Relaxed structures from a DFT study of an O vacancy near the interface of HfO2/SiO2 on Si(001)

They can include metastable forms and reference structures, such as a clean host or a free molecule. Learned potentials proposed many of the starting structures, and made any amorphous part.

A periodic cell (H4Hf33O129Si122), relaxed in r2SCAN:
288
Lattice="10.8885 0 0 0 10.8885 0 1.0762 -0.3654 37.9438" pbc="T T T"
O 2.854 2.726 0.132
O 8.316 8.11 0.188
Si 4.033 3.851 0.277
Si 9.461 9.264 0.255
Si 1.59 1.732 0.406
Si 2.001 7.041 0.362
Si 4.101 9.382 0.406
Si 7.199 6.967 0.486
Si 7.511 1.794 0.553
Si 9.181 3.574 0.592
Si 0.24 8.14 1.531
Si 2.822 0.046 1.6
Si 5.673 2.773 1.641
Si 8.48 0.015 1.702
Si 3.025 5.457 1.709
Si 5.63 8.189 1.732
Si 0.098 2.76 1.844
Si 8.305 5.379 1.786
Si 4.268 1.37 2.964
Si 9.782 6.787 2.987
Si 1.527 9.524 2.987
Si 7.031 9.567 3.035
Si 6.924 4.095 3.148
Si 1.558 4.152 3.061
Si 4.339 6.797 3.118
Si 9.78 1.288 3.183
Si 5.624 0.018 4.374
Si 2.924 2.73 4.365
Si 8.344 2.698 4.432
Si 0.21 5.481 4.432
Si 2.908 8.181 4.377
Si 8.399 8.158 4.358
Si 5.641 5.458 4.524
Si 0.252 10.827 4.482
Si 1.602 1.362 5.779
Si 6.976 1.353 5.774
Si 4.246 4.071 5.793
Si 9.729 4.082 5.767
Si 1.563 6.836 5.774
Si 7.053 6.827 5.795
Si 4.28 9.533 5.755
Si 9.73 9.488 5.786
Si 8.355 -0.015 7.106
Si 0.208 2.716 7.124
Si 5.629 2.718 7.131
Si 2.904 5.461 7.127
Si 5.656 8.179 7.13
Si 2.945 0.007 7.152
Si 8.386 5.439 7.156
Si 11.087 8.148 7.156
Si 9.71 1.348 8.47
Si 4.308 1.366 8.52
Si 1.556 4.102 8.485
Si 6.991 4.071 8.491
Si 4.287 6.797 8.487
Si 9.738 6.795 8.532
Si 1.563 9.517 8.494
Si 7.021 9.534 8.498
Si 11.048 -0.035 9.827
Si 8.338 2.693 9.845
Si 2.946 2.77 9.833
Si 5.686 0.008 9.866
Si 5.639 5.432 9.858
Si 11.092 5.428 9.88
Si 2.942 8.167 9.854
Si 8.36 8.164 9.874
Si 1.553 1.366 11.073
Si 9.675 4.068 11.189
Si 1.577 6.806 11.217
Si 6.981 6.802 11.221
Si 4.345 9.52 11.199
Si 7.019 1.343 11.284
Si 4.307 4.09 11.271
Si 9.698 9.521 11.267
Si 2.959 0.072 12.404
Si 11.046 2.638 12.432
Si 8.333 5.446 12.571
Si 2.954 5.498 12.607
Si 5.669 8.161 12.635
Si 11.1 8.156 12.581
Si 8.319 -0.055 12.697
Si 5.668 2.711 12.656
Si 1.51 4.026 13.708
Si 1.662 9.589 13.747
Si 4.269 1.299 13.937
Si 9.775 1.306 13.934
Si 9.721 6.797 13.937
Si 7.009 4.102 14.021
Si 4.247 6.891 14.057
Si 6.989 9.465 14.157
Si 2.607 2.506 15.063
Si 10.922 5.162 15.082
Si 0.551 0.164 15.167
Si 8.713 2.949 15.195
Si 3.272 8.751 15.222
Si 5.083 10.384 15.246
Si 5.846 5.732 15.318
Si 8.223 7.828 15.462
O 1.558 1.373 15.613
O 9.831 4.061 15.692
O 7.044 6.745 15.774
H 0.824 5.791 16.163
O 3.022 3.344 16.394
O 8.138 2.174 16.515
H 5.357 -0.075 16.648
O 11.191 10.223 16.566
O 5.128 5.335 16.725
O 2.481 8.621 16.686
O 8.895 8.091 16.947
Si 1.273 9.327 17.532
Si 2.548 3.38 17.941
Si 7.828 2.655 18.028
O 6.42 3.454 17.969
O 9.976 5.889 17.984
O 1.023 3.968 18.066
Si 5.289 4.598 18.144
Si 9.765 7.486 18.187
O 11.215 8.206 18.212
O 2.619 1.881 18.518
O 9.182 3.437 18.515
O 3.786 4.192 18.641
Si 10.454 4.474 18.641
O 1.953 10.229 18.693
O 7.471 1.389 18.949
O 5.932 5.543 19.293
Si 2.02 0.752 19.486
O 8.997 7.748 19.62
O 11.391 1.233 19.842
O 6.609 10.002 20.057
O 10.695 4.733 20.208
Si 7.498 0.478 20.273
O 9.089 0.181 20.508
O 2.898 0.631 20.836
Si 6.375 5.175 20.81
Si 10.366 0.998 21.047
O 7.82 4.523 21.082
Si 9.193 7.981 21.215
Hf 5.948 8.76 21.424
O 5.283 4.143 21.453
O 6.352 6.652 21.511
O 7.024 1.204 21.629
O 10.405 8.877 21.605
O 3.411 5.921 21.67
Hf 9.705 4.451 21.825
O 10.019 2.397 21.872
O 1.846 7.942 22
O 9.303 6.562 22.055
O 7.856 8.56 22.051
O 2.834 3.262 22.155
Si 3.896 4.472 22.191
O 11.07 0.269 22.313
Si 3.345 7.452 22.268
O 5.323 10.264 22.586
Hf 3.155 1.096 22.729
O 11.283 4.838 23.128
Hf 0.794 9.235 23.065
Hf 7.601 6.657 23.334
O 2.663 10.056 23.326
Hf 6.572 0.88 23.532
O 4.881 1.971 23.59
O 1.605 1.851 23.691
O 6.47 5.046 23.823
Hf 10.451 1.557 23.935
O 3.836 4.675 23.853
O 8.402 1.995 23.985
O 8.865 4.878 23.957
O 5.918 7.689 23.986
Hf 1.859 3.871 24.146
O 3.417 7.328 24.066
Hf 4.451 9.291 24.255
O 11.515 7.836 24.575
O 10.673 -0.239 24.734
Hf 10.441 6.057 24.719
O 8.758 7.475 24.778
O 6.294 10.184 24.879
Hf 7.501 3.632 25.009
Hf 5.045 5.992 24.968
O 3.782 0.339 25.162
O 11.008 3.088 25.234
O 6.578 1.709 25.542
O 1.389 5.511 25.453
Hf 4.542 2.239 25.749
O 2.715 3.042 25.876
O 5.593 4.055 25.929
Hf 2.178 7.346 25.991
O 3.753 8.796 26.141
O 6.702 6.329 26.309
O 3.765 6.044 26.495
O 8.64 9.797 26.518
O 9.814 6.035 26.602
Hf 6.874 -0.206 26.759
Hf 8.32 7.614 26.777
Hf 10.556 10.469 26.776
O 1.479 0.814 26.87
O 8.002 3.792 26.897
O 1.291 9.146 26.86
O 9.936 1.494 27.035
Hf 3.04 10.509 26.98
Hf 0.942 2.752 27.138
O 4.698 0.968 27.403
O 6.524 8.866 27.558
Hf 6.508 4.952 27.872
O 9.973 7.963 28.038
O 1.948 6.931 28.059
O 7.284 1.167 28.192
O 10.401 3.95 28.194
O 2.25 3.812 28.307
Hf 8.889 2.535 28.382
O 4.909 3.708 28.448
Hf 3.378 5.502 28.486
O 8.027 6.199 28.53
Hf 9.96 5.883 28.752
O 5.223 6.427 28.832
O 2.758 9.749 28.918
O 10.63 10.361 28.863
Hf 0.831 8.534 28.981
Hf 5.603 1.92 29.198
O 0.92 1.898 29.352
O 7.299 3.502 29.397
Hf 5.771 8.359 29.381
O 5.42 10.511 29.658
O 3.736 1.539 29.91
O 11.08 6.949 30.116
Hf 2.355 2.995 30.193
O 9.275 1.909 30.273
O 2.906 5.136 30.373
O 7.377 8.21 30.37
Hf 3.634 10.397 30.548
Hf 10.898 0.51 30.582
O 9.534 4.689 30.735
O 4.424 8.5 30.899
O 0.881 9.379 30.892
O 5.848 2.536 31.238
Hf 7.923 3.267 31.393
O 1.938 0.87 31.604
O 1.052 3.712 31.646
Si 7.704 8.42 31.938
Si 10.572 4.523 31.954
O 3.494 3.402 32.071
O 7.073 4.953 32.075
Hf 11.154 7.885 32.143
O 9.164 7.856 32.204
O 9.875 0.121 32.273
O 2.392 7.234 32.253
O 7.458 9.972 32.298
Si 4.823 2.619 32.509
Hf 2.507 5.205 32.452
O 7.797 1.727 32.623
O 11.23 5.831 32.624
O 3.205 9.854 32.706
O 6.497 7.611 32.765
Si 8.401 0.267 32.913
O 4.251 1.13 32.867
O 4.721 5.961 32.94
Si 2.734 0.491 32.994
Hf 4.052 7.967 32.96
O 9.754 3.607 33.056
Si 6.37 5.957 33.092
O 5.431 3.327 33.847
O 11.186 8.735 33.934
O 1.914 0.79 34.314
O 2.431 5.211 34.414
O 8.25 0.077 34.535
O 7.174 5.847 34.508
Si 9.972 3.45 34.718
O 3.408 7.627 34.817
O 11.498 2.896 35.063
O 8.778 2.521 35.247
O 9.247 7.475 35.242
O 3.476 2.547 35.326
O 9.628 4.923 35.275
Si 1.944 1.969 35.439
Si 5.103 2.805 35.373
Si 2.433 6.461 35.436
Si 10.745 8.146 35.361
Si 7.802 1.251 35.55
O 6.188 1.577 35.517
Si 8.475 6.068 35.47
O 11.814 6.988 35.726
O 5.43 3.81 36.618
O 10.797 9.227 36.605
O 1.849 1.277 36.903
O 2.858 5.886 36.899
O 8.151 0.786 37.048
O 7.855 5.994 36.97
H 5.827 9.588 37.14
H 10.743 3.633 37.207
O 4.095 7.88 37.874

A periodic cell (H4Hf33O129Si122, charge +2), relaxed in r2SCAN:
288
Lattice="10.8885 0 0 0 10.8885 0 1.0762 -0.3654 37.9438" pbc="T T T"
O 2.856 2.727 0.077
O 8.326 8.102 0.146
Si 4.032 3.854 0.265
Si 9.459 9.267 0.259
Si 1.597 1.735 0.397
Si 2.006 7.053 0.375
Si 4.105 9.383 0.391
Si 7.205 6.97 0.484
Si 7.514 1.802 0.558
Si 9.185 3.581 0.581
Si 0.247 8.154 1.535
Si 2.834 0.052 1.589
Si 5.676 2.785 1.635
Si 8.486 0.022 1.702
Si 3.037 5.463 1.705
Si 5.639 8.201 1.722
Si 0.11 2.773 1.829
Si 8.319 5.388 1.779
Si 4.277 1.381 2.958
Si 9.792 6.797 2.987
Si 1.541 9.539 2.986
Si 7.039 9.575 3.034
Si 6.936 4.107 3.142
Si 1.569 4.161 3.056
Si 4.355 6.807 3.111
Si 9.796 1.3 3.175
Si 5.64 0.035 4.37
Si 2.94 2.744 4.362
Si 8.362 2.712 4.425
Si 0.228 5.496 4.429
Si 2.927 8.195 4.371
Si 8.414 8.173 4.358
Si 0.27 -0.042 4.48
Si 5.66 5.474 4.519
Si 1.621 1.38 5.779
Si 6.995 1.369 5.771
Si 4.266 4.089 5.787
Si 9.748 4.097 5.765
Si 7.072 6.843 5.795
Si 1.585 6.853 5.771
Si 4.299 9.549 5.753
Si 9.749 9.507 5.782
Si 8.38 0.006 7.105
Si 0.232 2.737 7.125
Si 5.653 2.741 7.126
Si 2.931 5.482 7.125
Si 5.68 8.201 7.13
Si 2.969 0.027 7.151
Si 8.41 5.459 7.154
Si 0.223 8.17 7.152
Si 4.333 1.392 8.515
Si 9.736 1.369 8.472
Si 1.585 4.125 8.485
Si 7.017 4.092 8.49
Si 4.315 6.82 8.489
Si 9.764 6.819 8.529
Si 1.589 9.537 8.492
Si 7.05 9.555 8.499
Si 11.079 -0.013 9.827
Si 8.367 2.72 9.847
Si 2.976 2.796 9.836
Si 5.719 0.042 9.858
Si 5.674 5.459 9.859
Si 11.123 5.458 9.876
Si 2.972 8.194 9.855
Si 8.393 8.188 9.878
Si 1.581 1.39 11.074
Si 9.709 4.1 11.186
Si 1.605 6.834 11.217
Si 7.018 6.824 11.228
Si 4.38 9.559 11.189
Si 7.052 1.368 11.286
Si 4.345 4.118 11.272
Si 9.734 9.545 11.274
Si 2.998 0.107 12.404
Si 11.073 2.668 12.429
Si 2.988 5.528 12.601
Si 8.383 5.474 12.583
Si 5.711 8.209 12.62
Si 11.138 8.184 12.595
Si 8.358 -0.025 12.702
Si 5.711 2.744 12.66
Si 1.547 4.047 13.7
Si 1.704 9.625 13.752
Si 4.311 1.335 13.939
Si 9.806 1.342 13.945
Si 7.068 4.121 14.034
Si 9.769 6.822 13.967
Si 4.283 6.947 14.025
Si 7.037 9.495 14.164
Si 2.643 2.537 15.061
Si 10.975 5.174 15.09
Si 0.594 0.212 15.157
Si 8.769 2.974 15.245
Si 5.897 5.791 15.248
Si 3.328 8.803 15.219
Si 5.134 10.425 15.242
Si 8.266 7.857 15.488
O 1.603 1.409 15.652
O 9.897 4.076 15.758
O 7.084 6.774 15.809
H 0.911 5.783 16.162
O 3.053 3.4 16.394
O 8.232 2.218 16.624
O 5.105 5.377 16.622
O 11.208 10.266 16.561
H 5.397 -0.039 16.652
O 2.556 8.719 16.715
O 8.926 8.111 17.009
Si 1.316 9.404 17.513
Si 2.652 3.434 17.944
O 10.097 5.922 17.947
O 6.502 3.625 17.957
Si 7.874 2.793 18.078
Si 5.331 4.731 18.054
O 1.112 3.969 18.18
Si 9.87 7.51 18.178
O 11.294 8.264 18.227
O 2.853 1.943 18.541
O 3.862 4.304 18.637
Si 10.542 4.536 18.65
O 9.228 3.533 18.651
O 1.925 10.337 18.706
O 5.979 5.775 19.127
O 7.419 1.668 19.168
Si 2.18 0.837 19.475
O 7.034 9.932 19.582
O 9.206 7.657 19.703
O 0.781 1.543 19.948
Si 7.774 0.415 20.081
O 9.38 0.389 20.191
O 10.696 4.894 20.233
Si 6.101 5.734 20.713
O 3.064 0.553 20.813
Si 10.512 1.211 20.977
Hf 6.165 9.134 21.133
O 5.544 7.221 21.176
O 5.204 4.513 21.348
Si 9.289 7.936 21.277
O 7.593 5.489 21.366
O 7.21 0.412 21.634
O 2.941 5.711 21.595
O 9.971 2.532 21.84
Hf 9.73 4.604 21.835
O 10.153 9.143 21.769
O 1.511 7.946 21.875
O 7.774 8.305 21.922
O 2.923 3.088 22.099
Si 3.815 4.406 22.121
O 11.096 0.416 22.272
O 9.597 6.681 22.316
Si 2.527 6.956 22.459
O 5.095 10.16 22.513
Hf 3.185 0.998 22.713
O 11.328 4.831 23.069
Hf 11.512 9.385 23.162
Hf 7.536 6.602 23.294
O 2.572 9.943 23.286
O 4.954 1.877 23.528
Hf 6.594 0.734 23.553
O 1.619 1.806 23.708
O 3.779 4.673 23.765
O 6.448 4.973 23.818
Hf 10.42 1.588 23.911
O 8.336 1.933 23.892
O 8.849 4.806 23.916
O 3.26 7.278 23.855
O 5.792 7.546 24.019
Hf 1.849 3.788 24.19
Hf 4.389 9.212 24.23
O 11.469 7.839 24.554
Hf 10.37 6.065 24.669
O 10.603 10.646 24.687
O 8.642 7.404 24.767
O 6.247 10.08 24.825
Hf 7.465 3.558 24.99
Hf 5.041 5.87 25.004
O 3.764 0.253 25.084
O 10.99 3.063 25.219
O 1.337 5.487 25.389
O 6.585 1.593 25.533
Hf 4.535 2.127 25.734
O 2.732 2.995 25.869
O 5.547 3.94 25.875
Hf 2.072 7.279 26.066
O 3.639 8.704 26.057
O 6.657 6.226 26.325
O 3.683 6.006 26.454
O 8.587 9.751 26.49
O 9.801 6.028 26.566
O 1.45 0.755 26.81
Hf 8.269 7.553 26.796
Hf 10.488 10.433 26.804
Hf 6.816 10.628 26.777
O 7.964 3.729 26.869
O 1.218 9.1 26.862
O 9.904 1.459 27.006
Hf 2.975 10.43 26.963
Hf 0.919 2.694 27.186
O 4.677 0.853 27.354
O 6.464 8.8 27.535
Hf 6.505 4.885 27.917
O 9.916 7.931 28.044
O 1.894 6.874 28.067
O 7.263 1.102 28.186
O 10.369 3.91 28.159
O 2.235 3.766 28.289
Hf 8.864 2.486 28.392
O 4.894 3.649 28.431
Hf 3.37 5.443 28.498
O 8.009 6.156 28.523
Hf 9.946 5.84 28.771
O 5.206 6.369 28.814
O 10.581 10.338 28.848
O 2.725 9.712 28.885
Hf 11.663 8.502 29.001
Hf 5.583 1.858 29.226
O 0.899 1.857 29.294
O 7.293 3.46 29.388
Hf 5.741 8.315 29.396
O 5.401 10.482 29.65
O 3.703 1.497 29.863
O 11.058 6.909 30.102
Hf 2.326 2.956 30.202
O 9.27 1.879 30.261
O 2.878 5.087 30.352
O 7.356 8.176 30.358
Hf 3.604 10.362 30.542
Hf 10.873 0.48 30.601
O 9.525 4.668 30.698
O 4.377 8.464 30.864
O 11.723 9.353 30.881
O 5.822 2.503 31.215
Hf 7.91 3.244 31.422
O 1.908 0.853 31.571
O 1.02 3.67 31.629
Si 10.549 4.497 31.938
Si 7.686 8.377 31.936
O 3.474 3.365 32.045
O 7.034 4.924 32.052
O 2.373 7.197 32.241
O 9.147 7.805 32.178
Hf 11.137 7.855 32.181
O 9.849 0.097 32.264
O 7.448 9.929 32.287
Si 4.802 2.583 32.502
Hf 2.496 5.173 32.481
O 7.763 1.679 32.589
O 11.215 5.797 32.609
O 6.463 7.575 32.74
O 3.156 9.822 32.66
O 4.227 1.081 32.801
Si 8.372 0.228 32.922
O 4.687 5.93 32.929
Si 2.704 0.464 32.977
O 9.7 3.587 33.016
Hf 4.024 7.938 32.98
Si 6.342 5.921 33.093
O 5.418 3.29 33.823
O 11.153 8.73 33.928
O 1.888 0.77 34.289
O 2.41 5.198 34.417
O 8.22 0.054 34.533
O 7.155 5.823 34.492
Si 9.943 3.428 34.706
O 3.373 7.607 34.801
O 11.474 2.874 35.008
O 8.739 2.499 35.198
O 9.606 4.911 35.228
O 9.22 7.464 35.207
O 3.455 2.531 35.265
Si 1.923 1.954 35.427
Si 5.084 2.785 35.371
Si 10.71 8.142 35.372
O 6.162 1.549 35.495
Si 8.456 6.055 35.468
Si 2.4 6.446 35.458
Si 7.776 1.231 35.559
O 11.777 6.968 35.688
O 5.42 3.807 36.586
O 10.791 9.227 36.592
O 1.843 1.273 36.883
O 2.833 5.89 36.907
O 8.147 0.79 37.046
O 7.851 5.983 36.963
H 5.826 9.584 37.117
H 10.725 3.627 37.18
O 4.101 7.879 37.846

A periodic cell (H4Hf33O129Si122, charge +2), relaxed in r2SCAN:
288
Lattice="10.8885 0 0 0 10.8885 0 1.0762 -0.3654 37.9438" pbc="T T T"
O 2.851 2.742 0.183
O 8.32 8.12 0.238
Si 9.465 9.27 0.227
Si 4.034 3.861 0.251
Si 2.008 7.04 0.325
Si 1.585 1.739 0.386
Si 4.111 9.392 0.38
Si 7.517 1.801 0.518
Si 7.204 6.966 0.464
Si 9.193 3.586 0.566
Si 0.249 8.142 1.533
Si 2.831 0.053 1.597
Si 5.681 2.779 1.641
Si 8.482 0.026 1.7
Si 3.026 5.464 1.713
Si 5.634 8.197 1.727
Si 0.094 2.766 1.846
Si 8.316 5.377 1.785
Si 4.274 1.377 2.949
Si 1.561 4.154 3.045
Si 9.788 6.791 2.971
Si 1.532 9.531 2.974
Si 7.037 9.572 3.019
Si 6.928 4.101 3.14
Si 4.34 6.808 3.105
Si 9.778 1.296 3.178
Si 5.63 0.026 4.375
Si 2.929 2.733 4.372
Si 8.346 2.706 4.443
Si 0.21 5.483 4.434
Si 2.91 8.191 4.384
Si 8.404 8.162 4.362
Si 5.64 5.463 4.523
Si 0.254 10.831 4.483
Si 4.286 9.542 5.749
Si 1.601 1.365 5.773
Si 6.978 1.357 5.772
Si 4.251 4.076 5.788
Si 9.732 4.088 5.766
Si 1.566 6.838 5.767
Si 7.053 6.83 5.787
Si 9.735 9.492 5.781
Si 8.359 -0.013 7.117
Si 0.21 2.72 7.136
Si 5.631 2.722 7.143
Si 2.907 5.463 7.137
Si 5.658 8.183 7.138
Si 2.947 0.011 7.161
Si 8.386 5.443 7.165
Si 11.089 8.151 7.164
Si 4.307 1.37 8.521
Si 9.711 1.351 8.472
Si 1.558 4.105 8.488
Si 6.993 4.074 8.494
Si 4.291 6.801 8.486
Si 9.737 6.8 8.531
Si 1.567 9.52 8.493
Si 7.022 9.535 8.499
Si 11.049 -0.033 9.841
Si 5.686 0.011 9.879
Si 8.339 2.694 9.864
Si 2.946 2.772 9.85
Si 5.641 5.435 9.875
Si 11.092 5.432 9.891
Si 2.944 8.17 9.867
Si 8.36 8.164 9.889
Si 1.556 1.363 11.08
Si 9.678 4.073 11.194
Si 1.578 6.809 11.219
Si 6.982 6.804 11.229
Si 4.35 9.517 11.203
Si 7.018 1.342 11.292
Si 4.309 4.09 11.28
Si 9.697 9.523 11.272
Si 2.96 0.071 12.429
Si 11.049 2.638 12.455
Si 8.335 5.444 12.597
Si 2.953 5.501 12.622
Si 11.099 8.154 12.597
Si 8.317 -0.058 12.715
Si 5.667 2.712 12.677
Si 5.672 8.163 12.658
Si 1.51 4.034 13.718
Si 1.663 9.58 13.753
Si 9.775 1.301 13.937
Si 9.724 6.796 13.948
Si 4.272 1.298 13.954
Si 7.008 4.1 14.033
Si 4.241 6.898 14.063
Si 6.989 9.467 14.172
Si 2.603 2.514 15.091
Si 10.929 5.165 15.114
Si 0.549 0.154 15.194
Si 8.712 2.938 15.225
Si 5.838 5.731 15.348
Si 3.269 8.753 15.253
Si 5.089 10.393 15.275
Si 8.231 7.827 15.491
O 1.551 1.373 15.598
O 9.834 4.055 15.677
O 7.046 6.744 15.756
H 0.835 5.796 16.186
O 3.012 3.35 16.408
O 8.136 2.156 16.523
O 11.195 10.206 16.571
H 5.378 -0.064 16.671
O 5.109 5.349 16.737
O 2.474 8.611 16.695
O 8.902 8.089 16.955
Si 1.272 9.319 17.567
O 6.413 3.461 17.922
Si 7.814 2.653 18.046
Si 2.538 3.379 17.969
O 9.973 5.881 17.966
O 1.012 3.967 18.059
Si 5.286 4.598 18.162
Si 9.762 7.472 18.213
O 11.213 8.193 18.219
O 2.614 1.874 18.517
O 9.175 3.437 18.498
O 3.781 4.193 18.646
Si 10.446 4.472 18.658
O 1.964 10.232 18.694
O 7.435 1.394 18.953
O 5.944 5.538 19.292
Si 2.024 0.752 19.511
O 8.982 7.734 19.621
O 11.39 1.226 19.84
O 6.601 9.996 20.054
O 10.689 4.74 20.212
Si 7.487 0.471 20.279
O 9.085 0.187 20.474
O 2.904 0.627 20.847
Si 6.38 5.175 20.82
Si 10.355 0.995 21.044
O 7.824 4.515 21.067
Si 9.189 7.981 21.222
O 5.284 4.141 21.445
Hf 5.943 8.763 21.44
O 6.36 6.656 21.506
O 7.028 1.197 21.634
O 10.415 8.873 21.569
O 3.415 5.917 21.662
Hf 9.699 4.448 21.843
O 10.013 2.397 21.86
O 1.846 7.937 21.987
O 9.298 6.562 22.054
O 7.86 8.569 22.055
O 2.838 3.255 22.153
Si 3.897 4.469 22.19
O 11.047 0.261 22.311
Si 3.344 7.448 22.26
O 5.308 10.274 22.586
Hf 3.163 1.089 22.753
O 11.285 4.839 23.122
Hf 0.789 9.226 23.053
Hf 7.602 6.666 23.341
O 2.65 10.048 23.324
Hf 6.571 0.881 23.541
O 4.888 1.983 23.595
O 1.598 1.847 23.684
O 6.471 5.051 23.815
Hf 10.446 1.552 23.935
O 3.836 4.675 23.85
O 8.866 4.876 23.948
O 8.399 1.999 23.981
O 5.915 7.698 23.97
Hf 1.859 3.869 24.141
O 3.415 7.326 24.059
Hf 4.443 9.291 24.253
O 11.513 7.83 24.564
Hf 10.442 6.052 24.719
O 10.668 10.646 24.73
O 8.763 7.476 24.778
O 6.283 10.184 24.88
Hf 7.499 3.633 25.005
Hf 5.042 5.994 24.96
O 3.769 0.35 25.142
O 11.005 3.091 25.227
O 6.58 1.709 25.547
O 1.39 5.508 25.451
Hf 4.543 2.246 25.752
O 2.712 3.041 25.871
O 5.593 4.06 25.922
Hf 2.174 7.346 25.982
O 3.749 8.799 26.134
O 6.701 6.329 26.3
O 3.764 6.048 26.491
O 8.634 9.796 26.515
O 9.811 6.029 26.6
Hf 6.867 -0.211 26.759
Hf 8.316 7.615 26.775
Hf 10.549 10.468 26.768
O 1.471 0.816 26.866
O 7.999 3.79 26.895
O 1.283 9.145 26.851
O 9.931 1.495 27.026
Hf 3.032 10.513 26.966
Hf 0.935 2.754 27.126
O 4.693 0.959 27.395
O 6.525 8.855 27.555
Hf 6.502 4.951 27.863
O 9.97 7.959 28.034
O 1.938 6.926 28.053
O 7.28 1.16 28.194
O 10.396 3.945 28.195
O 2.245 3.809 28.303
Hf 8.883 2.532 28.373
O 4.904 3.694 28.433
Hf 3.37 5.502 28.472
O 8.022 6.195 28.527
Hf 9.955 5.881 28.741
O 5.217 6.418 28.828
O 2.751 9.742 28.901
O 10.625 10.358 28.859
Hf 0.828 8.533 28.967
Hf 5.598 1.914 29.186
O 0.917 1.893 29.355
O 7.291 3.497 29.393
Hf 5.773 8.349 29.373
O 5.409 10.493 29.647
O 3.736 1.529 29.915
O 11.072 6.952 30.117
Hf 2.355 2.989 30.182
O 9.266 1.903 30.272
O 2.905 5.136 30.368
O 7.379 8.207 30.369
Hf 3.623 10.384 30.53
Hf 10.894 0.508 30.572
O 9.527 4.681 30.741
O 4.419 8.487 30.896
O 0.892 9.378 30.884
O 5.852 2.521 31.237
Hf 7.92 3.259 31.377
O 1.94 0.867 31.608
O 1.055 3.711 31.642
Si 10.574 4.52 31.949
Si 7.702 8.424 31.935
O 3.496 3.402 32.066
O 7.077 4.944 32.08
Hf 11.15 7.879 32.113
O 9.161 7.865 32.22
O 9.877 0.114 32.273
O 2.389 7.233 32.254
O 7.449 9.975 32.299
Hf 2.506 5.204 32.429
Si 4.823 2.617 32.497
O 7.804 1.735 32.645
O 11.227 5.829 32.623
O 3.217 9.854 32.709
O 6.497 7.609 32.764
Si 8.402 0.266 32.902
O 4.251 1.142 32.901
O 4.721 5.957 32.942
Hf 4.057 7.967 32.937
Si 2.74 0.488 32.988
O 9.768 3.602 33.065
Si 6.369 5.956 33.081
O 5.431 3.332 33.841
O 11.206 8.721 33.927
O 1.92 0.788 34.318
O 2.422 5.201 34.409
O 8.258 0.072 34.535
O 7.175 5.848 34.508
Si 9.979 3.449 34.71
O 3.417 7.627 34.821
O 11.5 2.897 35.087
O 8.793 2.522 35.276
Si 5.106 2.805 35.35
O 9.634 4.918 35.29
O 9.258 7.472 35.265
Si 10.761 8.135 35.34
Si 1.947 1.971 35.424
O 3.482 2.548 35.36
Si 8.481 6.063 35.448
Si 2.44 6.46 35.408
Si 7.807 1.252 35.527
O 6.195 1.587 35.531
O 11.83 6.994 35.762
O 5.43 3.811 36.613
O 10.796 9.228 36.596
O 1.848 1.281 36.904
O 2.873 5.876 36.886
O 8.142 0.777 37.043
O 7.862 5.994 36.966
H 5.834 9.597 37.116
H 10.786 3.672 37.206
O 4.101 7.887 37.888
